Relaxed structures from a DFT study of the reaction O-H* + HfBr4 → O-HfBr3* + HBr (first ligand exchange) on hydroxylated monoclinic HfO2(-111), with 2.3 terminal OH and 2.3 bridging OH per nm²

They can include metastable forms and reference structures, such as a clean host or a free molecule. Learned potentials proposed many of the starting structures, and made any amorphous part.

A slab (H12Hf36O78), relaxed in r2SCAN+rVV10 with the first 45 atoms held:
126
Lattice="11.8704 0 0 -4.9449 11.0328 0 0 0 27.5" pbc="T T F"
H 5.751 0.775 6.004
H 0.148 4.439 6
H 6.411 8.122 6.001
O 6.536 0.742 6.556
O 0.933 4.409 6.553
O 7.196 8.091 6.554
H 7.313 2.317 6.789
H 1.708 5.995 6.787
H -3.897 9.674 6.787
O 7.827 3.063 7.194
O 2.221 6.74 7.193
O -3.384 10.418 7.194
O 10.59 0.437 7.717
O 4.985 4.115 7.717
O -0.62 7.793 7.717
O 4.18 0.523 7.891
O -1.425 4.201 7.891
O 4.84 7.878 7.891
O 1.743 1.992 8.309
Hf 9.5 2.307 8.263
O 8.008 5.67 8.308
Hf 3.895 5.984 8.263
O 2.403 9.348 8.307
Hf -1.71 9.662 8.263
Hf 6.26 0.164 8.485
O 8.253 0.694 8.528
Hf 3.756 2.563 8.468
Hf 0.655 3.841 8.484
O 2.648 4.372 8.528
Hf -1.849 6.241 8.467
Hf 6.92 7.519 8.484
O -2.957 8.05 8.527
Hf 4.416 9.918 8.467
Hf 0.508 0.409 8.787
Hf 6.774 4.087 8.787
Hf 1.168 7.764 8.787
O 5.817 2.115 9.188
O 0.213 5.793 9.187
O 6.478 9.47 9.187
O -0.555 2.245 9.378
O 5.71 5.923 9.378
O 0.105 9.6 9.378
O 8.502 3.201 9.728
O 2.897 6.879 9.728
O -2.708 10.556 9.728
O 3.698 2.766 10.436
O -1.907 6.444 10.435
O 4.359 10.121 10.435
O 6.613 0.147 10.787
O 1.008 3.825 10.787
O 7.273 7.503 10.787
O 0.205 0.299 10.939
O 6.471 3.977 10.939
O 0.866 7.655 10.938
Hf 5.491 1.977 11.297
Hf -0.114 5.654 11.297
Hf 6.151 9.332 11.297
Hf -0.268 2.276 11.547
Hf 5.998 5.954 11.547
Hf 0.393 9.631 11.547
O 4.225 0.413 11.62
O -1.38 4.091 11.62
O 4.886 7.768 11.62
O 9.626 1.681 11.678
O 4.02 5.359 11.677
O -1.585 9.037 11.677
Hf 8.511 3.495 11.753
Hf 2.906 7.173 11.752
Hf -2.699 10.85 11.752
Hf 8.361 0.118 11.987
Hf 2.755 3.796 11.987
Hf -2.85 7.474 11.987
O 1.77 1.793 12.358
O 8.036 5.471 12.358
O 2.43 9.148 12.358
O 7.237 1.951 12.504
O 1.632 5.629 12.503
O -3.973 9.306 12.503
O 4.551 3.008 12.848
O -1.055 6.685 12.847
O 5.212 10.364 12.847
O -0.28 2.532 13.579
O 5.986 6.211 13.579
O 0.382 9.889 13.578
O 8.802 3.524 13.924
O 3.197 7.201 13.924
O -2.408 10.879 13.924
O 2.424 3.658 14.084
O -3.181 7.335 14.084
O 3.085 11.013 14.084
Hf 1.47 1.68 14.514
Hf 7.736 5.358 14.514
Hf 2.131 9.035 14.514
O 5.595 1.391 14.739
O -0.01 5.068 14.739
O 6.255 8.746 14.739
Hf 7.59 1.926 14.807
Hf 4.494 3.21 14.812
Hf 1.985 5.603 14.806
Hf -1.111 6.888 14.811
Hf -3.62 9.281 14.806
Hf 5.154 10.566 14.811
O 0.242 0.094 15.006
Hf -1.259 3.466 15.038
O 6.507 3.771 15.007
Hf 5.007 7.144 15.038
O 0.902 7.449 15.006
Hf -0.599 10.821 15.038
O 9.663 1.567 15.405
O 4.058 5.244 15.406
O -1.547 8.922 15.406
O 3.263 1.663 15.574
O -2.342 5.341 15.574
O 3.924 9.018 15.574
O 0.418 2.713 16.1
O 6.684 6.391 16.1
O 1.079 10.068 16.1
H 0.933 3.462 16.503
H 7.198 7.14 16.503
H 1.593 10.817 16.503
O 7.302 1.336 16.732
O 1.696 5.012 16.731
O 7.963 8.69 16.732
H 8.086 1.298 17.286
H 2.48 4.975 17.286
H -3.125 8.652 17.286

A slab (Br4H12Hf37O78), relaxed in r2SCAN+rVV10 with the first 45 atoms held:
131
Lattice="11.8704 0 0 -4.9449 11.0328 0 0 0 27.5" pbc="T T F"
H 5.751 0.775 6.004
H 0.148 4.439 6
H 6.411 8.122 6.001
O 6.536 0.742 6.556
O 0.933 4.409 6.553
O 7.196 8.091 6.554
H 7.313 2.317 6.789
H 1.708 5.995 6.787
H -3.897 9.674 6.787
O 7.827 3.063 7.194
O 2.221 6.74 7.193
O -3.384 10.418 7.194
O 10.59 0.437 7.717
O 4.985 4.115 7.717
O -0.62 7.793 7.717
O 4.18 0.523 7.891
O -1.425 4.201 7.891
O 4.84 7.878 7.891
O 1.743 1.992 8.309
Hf 9.5 2.307 8.263
O 8.008 5.67 8.308
Hf 3.895 5.984 8.263
O 2.403 9.348 8.307
Hf -1.71 9.662 8.263
Hf 6.26 0.164 8.485
O 8.253 0.694 8.528
Hf 3.756 2.563 8.468
Hf 0.655 3.841 8.484
O 2.648 4.372 8.528
Hf -1.849 6.241 8.467
Hf 6.92 7.519 8.484
O -2.957 8.05 8.527
Hf 4.416 9.918 8.467
Hf 0.508 0.409 8.787
Hf 6.774 4.087 8.787
Hf 1.168 7.764 8.787
O 5.817 2.116 9.188
O 0.213 5.793 9.187
O 6.478 9.47 9.187
O -0.556 2.245 9.378
O 5.71 5.923 9.378
O 0.104 9.6 9.378
O 8.502 3.201 9.728
O 2.897 6.879 9.728
O -2.708 10.556 9.728
O 3.698 2.771 10.445
O -1.898 6.429 10.423
O 4.351 10.115 10.435
O 6.61 0.149 10.796
O 1.014 3.822 10.798
O 7.267 7.515 10.782
O 0.202 0.301 10.939
O 6.468 3.975 10.946
O 0.866 7.649 10.934
Hf 5.489 1.989 11.318
Hf -0.095 5.641 11.29
Hf 6.135 9.335 11.286
Hf 0.391 9.628 11.537
O 4.223 0.417 11.615
Hf -0.274 2.285 11.57
O -1.384 4.091 11.628
Hf 5.991 5.957 11.571
O 4.885 7.763 11.627
O -1.598 9.044 11.647
O 9.62 1.674 11.673
Hf 8.509 3.475 11.748
O 4.027 5.353 11.682
Hf -2.698 10.871 11.737
Hf 2.91 7.162 11.759
Hf -2.839 7.475 11.93
Hf 8.348 0.121 11.997
Hf 2.773 3.787 12.016
O 8.061 5.473 12.304
O 1.749 1.799 12.362
O 2.424 9.135 12.356
O 7.234 1.956 12.521
O 1.647 5.621 12.512
O -3.99 9.315 12.514
O -1.033 6.706 12.804
O 5.207 10.342 12.849
O 4.564 2.999 12.894
O -0.321 2.541 13.602
O 6.015 6.201 13.606
O 0.346 9.855 13.564
O -2.42 10.854 13.868
O 8.729 3.535 13.962
O 3.223 7.189 13.958
O -3.183 7.353 14.015
O 2.409 3.622 14.114
O 3.044 11.011 14.066
Hf 7.79 5.402 14.421
Hf 1.41 1.673 14.505
Hf 2.124 9.035 14.508
O 0.007 5.056 14.734
Hf -3.614 9.291 14.675
O 5.608 1.393 14.771
Hf 1.999 5.574 14.834
Hf -1.059 6.922 14.752
O 6.286 8.71 14.834
Hf 5.144 10.561 14.806
Hf 7.621 1.885 14.902
Hf 4.43 3.141 14.907
O 0.256 0.049 15.027
O 0.926 7.43 15.006
Hf -0.604 10.809 15.029
Hf -1.298 3.505 15.118
Hf 4.97 7.169 15.129
O 9.689 1.501 15.293
O 4.137 5.166 15.298
O 6.547 3.799 15.387
O -2.292 5.455 15.434
O -1.623 8.933 15.415
O 3.204 1.566 15.521
O 3.911 9.06 15.524
O 0.396 2.703 16.105
O 6.837 6.302 16.094
O 1.021 10.005 16.073
H 0.926 3.425 16.536
H 1.578 10.736 16.507
O 7.339 1.001 16.702
O 1.738 4.966 16.726
H 7.505 7.758 16.79
O 8.006 8.612 16.811
Hf 6.377 4.84 17.325
H -3.035 8.449 17.274
H 7.985 1.09 17.407
H 2.465 5.001 17.357
Br 8.846 3.576 17.548
Br 4.453 6.867 17.8
Br 4.587 3.065 17.871
Br 7.12 5.58 19.625

A slab (Br3H11Hf37O78), relaxed in r2SCAN+rVV10 with the first 45 atoms held:
129
Lattice="11.8704 0 0 -4.9449 11.0328 0 0 0 27.5" pbc="T T F"
H 5.751 0.775 6.004
H 0.148 4.439 6
H 6.411 8.122 6.001
O 6.536 0.742 6.556
O 0.933 4.409 6.553
O 7.196 8.091 6.554
H 7.313 2.317 6.789
H 1.708 5.995 6.787
H -3.897 9.674 6.787
O 7.827 3.063 7.194
O 2.221 6.74 7.193
O -3.384 10.418 7.194
O 10.59 0.437 7.717
O 4.985 4.115 7.717
O -0.62 7.793 7.717
O 4.18 0.523 7.891
O -1.425 4.201 7.891
O 4.84 7.878 7.891
O 1.743 1.992 8.309
Hf 9.5 2.307 8.263
O 8.008 5.67 8.308
Hf 3.895 5.984 8.263
O 2.403 9.348 8.307
Hf -1.71 9.662 8.263
Hf 6.26 0.164 8.485
O 8.253 0.694 8.528
Hf 3.756 2.563 8.468
Hf 0.655 3.841 8.484
O 2.648 4.372 8.528
Hf -1.849 6.241 8.467
Hf 6.92 7.519 8.484
O -2.957 8.05 8.527
Hf 4.416 9.918 8.467
Hf 0.508 0.409 8.787
Hf 6.774 4.087 8.787
Hf 1.168 7.764 8.787
O 5.817 2.115 9.188
O 0.213 5.793 9.187
O 6.478 9.47 9.187
O -0.555 2.245 9.378
O 5.71 5.923 9.378
O 0.105 9.6 9.378
O 8.502 3.201 9.728
O 2.897 6.879 9.728
O -2.708 10.556 9.728
O 3.7 2.752 10.43
O -1.898 6.456 10.437
O 4.356 10.127 10.434
O 6.61 0.149 10.792
O 1.01 3.844 10.786
O 7.281 7.507 10.798
O 0.19 0.29 10.931
O 6.469 3.974 10.941
O 0.867 7.659 10.945
Hf 5.493 1.977 11.305
Hf -0.119 5.657 11.292
Hf 6.153 9.341 11.3
Hf -0.283 2.284 11.518
Hf 6.003 5.955 11.542
O 4.228 0.403 11.625
O -1.389 4.09 11.583
O 4.884 7.773 11.6
Hf 0.393 9.639 11.59
O 9.622 1.679 11.678
O 4.015 5.369 11.67
Hf 2.909 7.196 11.742
O -1.573 9.022 11.697
Hf -2.683 10.83 11.742
Hf 8.508 3.486 11.763
Hf 8.35 0.122 11.996
Hf 2.777 3.801 11.959
Hf -2.847 7.462 12.001
O 1.746 1.778 12.293
O 8.05 5.459 12.348
O 2.42 9.168 12.354
O 7.225 1.946 12.521
O 1.624 5.65 12.529
O -3.952 9.316 12.51
O 5.184 10.354 12.842
O 4.549 2.988 12.852
O -1.05 6.638 12.873
O -0.289 2.588 13.561
O 6 6.219 13.551
O 0.372 9.879 13.65
O 8.837 3.51 13.944
O 3.189 7.231 13.883
O 2.408 3.679 14.007
O -2.35 10.928 13.97
O -3.192 7.313 14.082
O 3.057 11.011 14.108
Hf 1.411 1.659 14.379
Hf 7.754 5.359 14.504
Hf 2.13 9.026 14.513
Hf 1.991 5.595 14.711
O 6.27 8.739 14.687
Hf 7.583 1.919 14.849
Hf 4.514 3.285 14.839
Hf -1.106 6.854 14.838
Hf -3.604 9.267 14.822
Hf 5.15 10.553 14.807
O 0.239 0.066 14.911
O 5.496 1.4 14.892
O 6.509 3.776 14.905
O 0.034 5.026 14.88
Hf 5.023 7.171 15.005
O 0.93 7.402 15.047
Hf -1.253 3.419 15.1
Hf -0.622 10.784 15.191
O 4.032 5.311 15.306
O -1.532 8.838 15.344
O 9.693 1.528 15.357
O 3.062 1.899 15.616
O -2.333 5.312 15.582
O 3.936 9.001 15.566
O 0.498 2.564 16.099
O 6.663 6.37 16.07
O 1.135 10.008 16.137
H 7.178 7.107 16.505
O 7.903 8.623 16.697
H 1.647 10.656 16.652
O 7.454 1.634 16.798
O 1.999 4.697 16.79
H 2.796 5.078 17.19
H 6.686 1.921 17.308
Hf 2.06 2.673 17.31
H -3.301 8.764 17.377
Br -1.929 11.028 17.746
Br 4.638 3.383 17.834
Br 1.012 2.621 19.578

A slab (Br3H11Hf37O78), relaxed in r2SCAN+rVV10 with the first 45 atoms held:
129
Lattice="11.8704 0 0 -4.9449 11.0328 0 0 0 27.5" pbc="T T F"
H 5.751 0.775 6.004
H 0.148 4.439 6
H 6.411 8.122 6.001
O 6.536 0.742 6.556
O 0.933 4.409 6.553
O 7.196 8.091 6.554
H 7.313 2.317 6.789
H 1.708 5.995 6.787
H -3.897 9.674 6.787
O 7.827 3.063 7.194
O 2.221 6.74 7.193
O -3.384 10.418 7.194
O 10.59 0.437 7.717
O 4.985 4.115 7.717
O -0.62 7.793 7.717
O 4.18 0.523 7.891
O -1.425 4.201 7.891
O 4.84 7.878 7.891
O 1.743 1.992 8.309
Hf 9.5 2.307 8.263
O 8.008 5.67 8.308
Hf 3.895 5.984 8.263
O 2.403 9.348 8.307
Hf -1.71 9.662 8.263
Hf 6.26 0.164 8.485
O 8.253 0.694 8.528
Hf 3.756 2.563 8.468
Hf 0.655 3.841 8.484
O 2.648 4.372 8.528
Hf -1.849 6.241 8.467
Hf 6.92 7.519 8.484
O -2.957 8.05 8.527
Hf 4.416 9.918 8.467
Hf 0.508 0.409 8.787
Hf 6.774 4.087 8.787
Hf 1.168 7.764 8.787
O 5.817 2.115 9.188
O 0.213 5.793 9.187
O 6.478 9.47 9.187
O -0.555 2.245 9.378
O 5.71 5.923 9.378
O 0.105 9.6 9.378
O 8.502 3.201 9.728
O 2.897 6.879 9.728
O -2.708 10.556 9.728
O 3.701 2.754 10.432
O -1.9 6.453 10.437
O 4.355 10.119 10.433
O 6.607 0.152 10.791
O 1.01 3.844 10.787
O 7.28 7.504 10.798
O 0.191 0.289 10.93
O 6.47 3.973 10.941
O 0.865 7.658 10.945
Hf 5.489 1.979 11.309
Hf -0.118 5.658 11.292
Hf 6.155 9.339 11.3
Hf -0.282 2.283 11.515
Hf 6.001 5.953 11.543
O 4.226 0.405 11.625
O -1.387 4.089 11.589
O 4.886 7.773 11.609
Hf 0.391 9.639 11.589
O 9.62 1.678 11.668
O 4.014 5.371 11.668
Hf 2.907 7.198 11.744
O -1.575 9.021 11.693
Hf -2.683 10.829 11.743
Hf 8.509 3.485 11.762
Hf 8.351 0.119 11.985
Hf 2.779 3.803 11.965
Hf -2.848 7.461 12.001
O 1.746 1.78 12.292
O 8.049 5.456 12.352
O 2.416 9.169 12.354
O 7.224 1.944 12.526
O 1.624 5.651 12.529
O -3.953 9.313 12.51
O 5.191 10.362 12.837
O 4.554 2.999 12.86
O -1.052 6.641 12.871
O -0.303 2.566 13.559
O 5.995 6.204 13.554
O 0.365 9.881 13.644
O 8.833 3.495 13.941
O 3.182 7.234 13.888
O 2.404 3.678 14.01
O -2.36 10.924 13.968
O -3.197 7.31 14.084
O 3.072 11.015 14.089
Hf 1.412 1.656 14.379
Hf 7.749 5.354 14.508
Hf 2.114 9.035 14.522
Hf 1.989 5.597 14.714
O 6.262 8.742 14.675
Hf 7.565 1.903 14.835
Hf -1.111 6.854 14.836
Hf -3.608 9.268 14.819
Hf 5.148 10.553 14.801
O 0.23 0.066 14.918
O 5.499 1.397 14.869
Hf 4.515 3.283 14.857
O 0.029 5.028 14.866
O 6.521 3.765 14.953
Hf 5.017 7.171 15.001
Hf -1.249 3.421 15.091
O 0.924 7.404 15.05
Hf -0.624 10.782 15.2
O 4.031 5.312 15.304
O -1.539 8.838 15.342
O 9.672 1.549 15.424
O 3.066 1.892 15.611
O -2.337 5.306 15.582
O 3.935 9.012 15.564
O 0.501 2.57 16.088
O 6.66 6.374 16.066
O 1.121 10.022 16.129
H 7.174 7.114 16.498
H 1.616 10.763 16.568
O 7.342 1.29 16.739
O 7.889 8.617 16.692
O 1.983 4.707 16.783
H 2.783 5.078 17.19
H 8.112 1.269 17.313
Hf 2.062 2.677 17.311
H -3.323 8.765 17.378
Br -1.983 11.022 17.737
Br 4.606 3.374 17.828
Br 0.952 2.623 19.553

A slab (Br3H11Hf37O78), relaxed in r2SCAN+rVV10 with the first 45 atoms held:
129
Lattice="11.8704 0 0 -4.9449 11.0328 0 0 0 27.5" pbc="T T F"
H 5.751 0.775 6.004
H 0.148 4.439 6
H 6.411 8.122 6.001
O 6.536 0.742 6.556
O 0.933 4.409 6.553
O 7.196 8.091 6.554
H 7.313 2.317 6.789
H 1.708 5.995 6.787
H -3.897 9.674 6.787
O 7.827 3.063 7.194
O 2.221 6.74 7.193
O -3.384 10.418 7.194
O 10.59 0.437 7.717
O 4.985 4.115 7.717
O -0.62 7.793 7.717
O 4.18 0.523 7.891
O -1.425 4.201 7.891
O 4.84 7.878 7.891
O 1.743 1.992 8.309
Hf 9.5 2.307 8.263
O 8.008 5.67 8.308
Hf 3.895 5.984 8.263
O 2.403 9.348 8.307
Hf -1.71 9.662 8.263
Hf 6.26 0.164 8.485
O 8.253 0.694 8.528
Hf 3.756 2.563 8.468
Hf 0.655 3.841 8.484
O 2.648 4.372 8.528
Hf -1.849 6.241 8.467
Hf 6.92 7.519 8.484
O -2.957 8.05 8.527
Hf 4.416 9.918 8.467
Hf 0.508 0.409 8.787
Hf 6.774 4.087 8.787
Hf 1.168 7.764 8.787
O 5.817 2.116 9.188
O 0.213 5.793 9.187
O 6.478 9.47 9.187
O -0.556 2.245 9.378
O 5.71 5.923 9.378
O 0.104 9.6 9.378
O 8.502 3.201 9.728
O 2.897 6.879 9.728
O -2.708 10.556 9.728
O 3.707 2.777 10.428
O -1.913 6.445 10.431
O 4.372 10.141 10.448
O 6.631 0.148 10.803
O 1.005 3.822 10.77
O 7.273 7.521 10.798
O 0.204 0.29 10.946
O 6.475 3.987 10.943
O 0.861 7.658 10.935
Hf 5.506 1.978 11.293
Hf -0.116 5.647 11.286
Hf 6.132 9.346 11.322
Hf -0.269 2.277 11.546
Hf 0.394 9.639 11.534
O 4.22 0.418 11.569
O -1.385 4.09 11.6
Hf 6.002 5.968 11.561
O 4.873 7.765 11.592
O 9.635 1.674 11.713
O 4.034 5.36 11.704
Hf 2.902 7.168 11.746
O -1.596 9.04 11.685
Hf -2.693 10.862 11.737
Hf 8.508 3.506 11.765
Hf 8.384 0.109 12.031
Hf 2.755 3.796 11.969
Hf -2.851 7.462 11.981
O 1.769 1.8 12.331
O 8.024 5.485 12.374
O 2.432 9.144 12.353
O 7.244 1.962 12.506
O 1.622 5.615 12.475
O -3.982 9.304 12.556
O 4.543 2.99 12.833
O -1.065 6.676 12.835
O 5.223 10.272 12.942
O 0.39 9.942 13.549
O -0.269 2.573 13.565
O 6.029 6.347 13.6
O 8.803 3.557 13.931
O 3.155 7.154 13.9
O -2.356 10.913 13.887
O 8.027 0.016 14.106
O 2.415 3.65 14.059
O -3.173 7.365 14.101
Hf 1.474 1.709 14.489
Hf 2.113 9.041 14.48
Hf 7.72 5.405 14.571
O 5.613 1.412 14.729
O -0.015 5.072 14.703
Hf -3.528 9.337 14.709
Hf 7.602 1.954 14.807
Hf 4.493 3.204 14.792
Hf 1.958 5.586 14.79
Hf -1.1 6.886 14.793
O 0.269 0.093 14.851
Hf -1.262 3.485 15.034
O 6.498 3.799 14.989
O 0.893 7.451 14.992
Hf 5.158 10.626 14.969
Hf -0.563 10.866 15.03
Hf 4.894 7.082 15.063
O 4.062 5.207 15.305
O 6.367 8.749 15.307
O -1.511 8.942 15.324
O 9.673 1.609 15.386
O 3.923 8.996 15.373
O 3.27 1.665 15.563
O -2.326 5.361 15.58
O 0.424 2.707 16.076
O 1.088 10.078 16.082
O 6.76 6.425 16.154
H 0.942 3.432 16.515
H 1.613 10.821 16.491
O 7.321 1.334 16.716
O 1.708 4.996 16.703
O -3.502 9.12 16.844
H 8.075 1.262 17.309
H 2.441 5.065 17.322
H -2.64 9.005 17.254
Hf 6.727 8.008 17.356
Br 5.597 10.469 17.805
Br 4.26 7.16 17.861
Br 7.936 7.223 19.408

A slab (Br3H11Hf37O78), relaxed in r2SCAN+rVV10 with the first 45 atoms held:
129
Lattice="11.8704 0 0 -4.9449 11.0328 0 0 0 27.5" pbc="T T F"
H 5.751 0.775 6.004
H 0.148 4.439 6
H 6.411 8.122 6.001
O 6.536 0.742 6.556
O 0.933 4.409 6.553
O 7.196 8.091 6.554
H 7.313 2.317 6.789
H 1.708 5.995 6.787
H -3.897 9.674 6.787
O 7.827 3.063 7.194
O 2.221 6.74 7.193
O -3.384 10.418 7.194
O 10.59 0.437 7.717
O 4.985 4.115 7.717
O -0.62 7.793 7.717
O 4.18 0.523 7.891
O -1.425 4.201 7.891
O 4.84 7.878 7.891
O 1.743 1.992 8.309
Hf 9.5 2.307 8.263
O 8.008 5.67 8.308
Hf 3.895 5.984 8.263
O 2.403 9.348 8.307
Hf -1.71 9.662 8.263
Hf 6.26 0.164 8.485
O 8.253 0.694 8.528
Hf 3.756 2.563 8.468
Hf 0.655 3.841 8.484
O 2.648 4.372 8.528
Hf -1.849 6.241 8.467
Hf 6.92 7.519 8.484
O -2.957 8.05 8.527
Hf 4.416 9.918 8.467
Hf 0.508 0.409 8.787
Hf 6.774 4.087 8.787
Hf 1.168 7.764 8.787
O 5.817 2.115 9.188
O 0.213 5.793 9.187
O 6.478 9.47 9.187
O -0.555 2.245 9.378
O 5.71 5.923 9.378
O 0.105 9.6 9.378
O 8.502 3.201 9.728
O 2.897 6.879 9.728
O -2.708 10.556 9.728
O 3.7 2.773 10.442
O -1.895 6.458 10.429
O 4.353 10.12 10.43
O 6.614 0.138 10.79
O 1.016 3.827 10.793
O 7.27 7.496 10.774
O 0.202 0.307 10.939
O 6.475 3.979 10.946
O 0.873 7.652 10.94
Hf 5.487 1.976 11.307
Hf -0.107 5.655 11.295
Hf 6.151 9.327 11.288
Hf -0.268 2.287 11.535
Hf 0.395 9.626 11.545
O 4.226 0.411 11.618
O -1.391 4.098 11.604
Hf 6 5.959 11.564
O 4.886 7.762 11.624
O 9.624 1.683 11.689
Hf 8.504 3.491 11.748
O 4.029 5.35 11.673
O -1.577 9.037 11.662
Hf 2.916 7.155 11.759
Hf -2.703 10.843 11.751
Hf 8.357 0.12 11.98
Hf 2.773 3.797 12.004
Hf -2.849 7.49 11.969
O 8.061 5.489 12.326
O 1.77 1.798 12.363
O 2.445 9.122 12.379
O 7.229 1.953 12.506
O 1.645 5.625 12.51
O -3.98 9.295 12.464
O -1.052 6.686 12.837
O 5.186 10.33 12.837
O 4.569 2.997 12.877
O -0.286 2.606 13.552
O 5.996 6.212 13.594
O 0.392 9.885 13.572
O -2.403 10.819 13.889
O 8.712 3.539 13.951
O 3.255 7.136 13.994
O 8.023 0.004 14.073
O 2.466 3.671 14.124
O -3.178 7.353 14.09
Hf 1.429 1.667 14.476
Hf 7.793 5.436 14.454
Hf 2.139 9.026 14.515
O 0.042 5.067 14.74
O 0.199 0.129 14.812
O 5.605 1.377 14.762
Hf -1.072 6.892 14.795
O 6.289 8.773 14.815
Hf -3.589 9.324 14.847
Hf 5.145 10.602 14.787
Hf 7.608 1.896 14.855
Hf 4.427 3.08 14.874
Hf 1.998 5.589 14.867
Hf -1.26 3.49 15.035
O 0.937 7.434 15.002
Hf -0.605 10.766 15.046
Hf 5.04 7.247 15.115
O 9.677 1.591 15.373
O 6.527 3.782 15.369
O -1.501 8.865 15.368
O 3.21 1.546 15.485
O 4.274 5.129 15.52
O -2.289 5.35 15.519
O 3.925 9.079 15.522
O 6.77 6.33 16.021
O 0.4 2.702 16.078
O 1.083 10.035 16.091
H 0.928 3.41 16.524
H 1.604 10.767 16.523
O 7.355 1.212 16.73
O 1.75 4.995 16.751
O -3.684 9.629 16.783
Hf 5.9 4.887 17.048
H 8.041 1.282 17.398
H 2.464 4.964 17.397
H -3.1 9.24 17.436
Br 4.392 2.951 17.912
Br 4.518 6.985 17.957
Br 7.851 4.396 18.572

A slab (Br4H12Hf37O78), relaxed in r2SCAN+rVV10 with the first 45 atoms held:
131
Lattice="11.8704 0 0 -4.9449 11.0328 0 0 0 27.5" pbc="T T F"
H 5.751 0.775 6.004
H 0.148 4.439 6
H 6.411 8.122 6.001
O 6.536 0.742 6.556
O 0.933 4.409 6.553
O 7.196 8.091 6.554
H 7.313 2.317 6.789
H 1.708 5.995 6.787
H -3.897 9.674 6.787
O 7.827 3.063 7.194
O 2.221 6.74 7.193
O -3.384 10.418 7.194
O 10.59 0.437 7.717
O 4.985 4.115 7.717
O -0.62 7.793 7.717
O 4.18 0.523 7.891
O -1.425 4.201 7.891
O 4.84 7.878 7.891
O 1.743 1.992 8.309
Hf 9.5 2.307 8.263
O 8.008 5.67 8.308
Hf 3.895 5.984 8.263
O 2.403 9.348 8.307
Hf -1.71 9.662 8.263
Hf 6.26 0.164 8.485
O 8.253 0.694 8.528
Hf 3.756 2.563 8.468
Hf 0.655 3.841 8.484
O 2.648 4.372 8.528
Hf -1.849 6.241 8.467
Hf 6.92 7.519 8.484
O -2.957 8.05 8.527
Hf 4.416 9.918 8.467
Hf 0.508 0.409 8.787
Hf 6.774 4.087 8.787
Hf 1.168 7.764 8.787
O 5.817 2.115 9.188
O 0.213 5.793 9.187
O 6.478 9.47 9.187
O -0.555 2.245 9.378
O 5.71 5.923 9.378
O 0.105 9.6 9.378
O 8.502 3.201 9.728
O 2.897 6.879 9.728
O -2.708 10.556 9.728
O 3.698 2.771 10.445
O -1.898 6.429 10.423
O 4.351 10.115 10.436
O 6.61 0.149 10.796
O 1.015 3.823 10.798
O 7.267 7.515 10.782
O 0.202 0.301 10.939
O 6.468 3.974 10.946
O 0.866 7.649 10.934
Hf 5.489 1.989 11.318
Hf -0.095 5.641 11.29
Hf 6.136 9.335 11.286
Hf 0.391 9.628 11.537
O 4.223 0.417 11.615
Hf -0.274 2.286 11.569
O -1.384 4.091 11.628
Hf 5.991 5.957 11.571
O 4.885 7.763 11.627
O -1.598 9.044 11.648
O 9.62 1.673 11.673
Hf 8.51 3.475 11.748
O 4.027 5.353 11.683
Hf -2.698 10.871 11.738
Hf 2.91 7.163 11.76
Hf -2.839 7.475 11.931
Hf 8.348 0.121 11.996
Hf 2.773 3.786 12.016
O 8.061 5.473 12.304
O 1.749 1.799 12.361
O 2.424 9.135 12.356
O 7.234 1.956 12.522
O 1.647 5.621 12.512
O -3.99 9.315 12.514
O -1.033 6.706 12.804
O 5.207 10.341 12.849
O 4.563 2.999 12.894
O -0.321 2.541 13.602
O 6.016 6.201 13.607
O 0.346 9.856 13.564
O -2.42 10.854 13.869
O 8.729 3.535 13.962
O 3.223 7.19 13.958
O -3.183 7.353 14.015
O 2.408 3.622 14.113
O 3.044 11.011 14.065
Hf 7.79 5.401 14.421
Hf 1.41 1.673 14.505
Hf 2.123 9.035 14.508
O 0.007 5.056 14.733
Hf -3.614 9.291 14.676
O 5.608 1.394 14.772
Hf 2 5.574 14.833
Hf -1.059 6.921 14.752
O 6.286 8.709 14.835
Hf 5.144 10.561 14.806
Hf 7.621 1.885 14.9
Hf 4.43 3.141 14.907
O 0.256 0.049 15.027
O 0.925 7.43 15.006
Hf -0.604 10.81 15.029
Hf -1.298 3.505 15.118
Hf 4.97 7.169 15.13
O 9.689 1.501 15.294
O 4.135 5.167 15.295
O 6.548 3.8 15.386
O -2.293 5.455 15.435
O -1.623 8.933 15.415
O 3.204 1.567 15.522
O 3.911 9.061 15.525
O 0.395 2.703 16.105
O 6.837 6.302 16.095
O 1.021 10.006 16.073
H 0.926 3.426 16.535
H 1.579 10.738 16.505
O 7.339 1.001 16.701
O 1.738 4.965 16.724
H 7.504 7.757 16.789
O 8.005 8.61 16.811
Hf 6.383 4.84 17.328
H -3.036 8.446 17.276
H 7.993 1.083 17.399
H 2.464 4.999 17.356
Br 8.847 3.576 17.551
Br 4.452 6.865 17.8
Br 4.589 3.067 17.871
Br 7.125 5.587 19.625
